Relaxed crystal structures

NiP4 (P21/c), relaxed in r2SCAN:
{"group": "P2_1/c", "cell": {"a": 4.788, "b": 4.749, "c": 6.731, "beta": 99.81}, "sites": [["Ni", "2a", 0, 0, 0], ["P", "4e", 0.214, 0.1901, 0.7505], ["P", "4e", 0.3802, 0.6523, 0.0807]]}

NiP2 (Pnnm), relaxed in OFR2:
{"group": "Pnnm", "cell": {"a": 4.371, "b": 5.445, "c": 3.45}, "sites": [["Ni", "2a", 0, 0, 0], ["P", "4g", 0.2004, 0.3781, 0]]}

NiP2 (Pbca), relaxed in r2SCAN:
{"group": "Pbca", "cell": {"a": 5.443, "b": 5.522, "c": 16.309}, "sites": [["Ni", "4a", 0, 0, 0], ["Ni", "8c", 0.9985, 0.3812, 0.1682], ["P", "8c", 0.8782, 0.3777, 0.0344], ["P", "8c", 0.1228, 0.0084, 0.1316], ["P", "8c", 0.8858, 0.7679, 0.2024]]}

NiP (P63/mmc), relaxed in r2SCAN:
{"group": "P6_3/mmc", "cell": {"a": 3.42, "c": 4.861}, "sites": [["Ni", "2a", 0, 0, 0], ["P", "2c", "1/3", "2/3", 0.25]]}

Ni8P8H (P1), no spin, relaxed in r2SCAN:
{"group": "P1", "cell": {"a": 4.886, "b": 6.966, "c": 5.988, "alpha": 90.3, "beta": 90.06, "gamma": 90.26}, "sites": [["Ni", "1a", 0.0154, 0.1018, 0.1932], ["Ni", "1a", 0.4757, 0.9003, 0.6992], ["Ni", "1a", 0.9814, 0.6038, 0.3174], ["Ni", "1a", 0.5144, 0.4016, 0.815], ["Ni", "1a", 0.9756, 0.9024, 0.8213], ["Ni", "1a", 0.5136, 0.0967, 0.3156], ["Ni", "1a", 0.0158, 0.4049, 0.6944], ["Ni", "1a", 0.4844, 0.5977, 0.1995], ["P", "1a", 0.1677, 0.1125, 0.559], ["P", "1a", 0.3261, 0.8774, 0.0682], ["P", "1a", 0.8262, 0.6118, 0.9507], ["P", "1a", 0.6691, 0.3889, 0.4515], ["P", "1a", 0.8244, 0.89, 0.4529], ["P", "1a", 0.6405, 0.1127, 0.9537], ["P", "1a", 0.1681, 0.3963, 0.0625], ["P", "1a", 0.3296, 0.6118, 0.5627], ["H", "1a", 0.0269, 0.1101, 0.9286]]}

Ni2P (Pnma), relaxed in r2SCAN:
{"group": "Pnma", "cell": {"a": 5.714, "b": 3.485, "c": 6.616}, "sites": [["Ni", "4c", 0.8597, 0.25, 0.0636], ["Ni", "4c", 0.9722, 0.25, 0.6614], ["P", "4c", 0.249, 0.25, 0.124]]}
